Relaxed point defects in Mg4Te3Se (Pmn21)

Each is one defect in a periodic cell, named by the atoms that it adds and removes. Nearby atoms may have rearranged, and its site needn't be the most stable one. Unless it was free, the lattice is the bulk crystal's, which may come from another functional.

One Mg vacancy (Mg31Se8Te24), relaxed in r2SCAN+rVV10:
63
Lattice="8.9377 7.7376 -7.2654 17.8753 0 -14.5308 -17.8753 -15.4751 0" pbc="T T T"
Mg 11.216 -5.758 -19.199
Mg 20.267 2.534 -19.133
Mg 22.41 6.527 -19
Te 8.839 -6.56 -18.151
Te 17.96 1.227 -18.207
Te 20.156 5.141 -18.165
Mg 4.483 -6.417 -15.579
Mg 13.478 1.367 -15.558
Mg 2.023 -10.141 -15.375
Mg 10.985 -2.295 -15.428
Mg 17.876 1.155 -15.406
Mg 8.952 -6.589 -15.345
Te 11.171 -5.026 -14.688
Te 2.241 -12.851 -14.569
Te 4.464 -9.002 -14.543
Te 6.724 -5.153 -14.537
Te 13.412 -1.226 -14.531
Te 15.697 2.601 -14.497
Se 0.004 -9.002 -14.446
Se 8.833 -1.333 -14.437
Mg 8.948 -1.324 -11.874
Mg 4.337 -8.685 -11.764
Mg 2.499 -5.21 -11.753
Mg 6.73 -5.15 -11.758
Mg -2.389 -12.817 -11.703
Mg 4.501 -1.2 -11.727
Mg 11.33 2.49 -11.705
Mg 13.397 6.477 -11.707
Se -4.424 -14.232 -10.895
Te -2.168 -10.21 -10.943
Te 1.683 -9.374 -10.943
Se 4.626 -6.313 -10.871
Te 2.212 -2.579 -10.89
Te 8.932 1.29 -10.939
Te 11.085 5.14 -10.894
Te 0.384 -6.879 -10.794
Te 6.716 -2.551 -10.819
Mg -4.475 -6.432 -8.364
Mg 4.47 1.318 -8.307
Mg -2.199 -10.255 -8.218
Mg 8.974 1.029 -8.154
Mg -6.834 -10.277 -8.111
Mg 2.116 -2.514 -8.086
Mg 0.078 -6.655 -7.96
Mg 6.886 -2.443 -8.009
Te -6.715 -12.924 -7.257
Te -2.203 -5.196 -7.338
Se -0.025 -1.308 -7.268
Te 4.437 -1.239 -7.256
Te 6.765 2.532 -7.303
Se 8.911 6.437 -7.301
Te -4.517 -8.976 -7.248
Te 2.281 -5.158 -7.227
Mg -8.991 -9.138 -4.724
Mg -0.112 -1.367 -4.681
Mg -11.252 -13.236 -4.565
Mg -2.349 -5.211 -4.545
Te -11.131 -10.552 -3.666
Te -2.448 -2.56 -3.653
Se 4.452 1.235 -3.681
Se -4.456 -6.456 -3.646
Mg -11.071 -10.263 -0.872
Mg -2.152 -2.532 -0.86
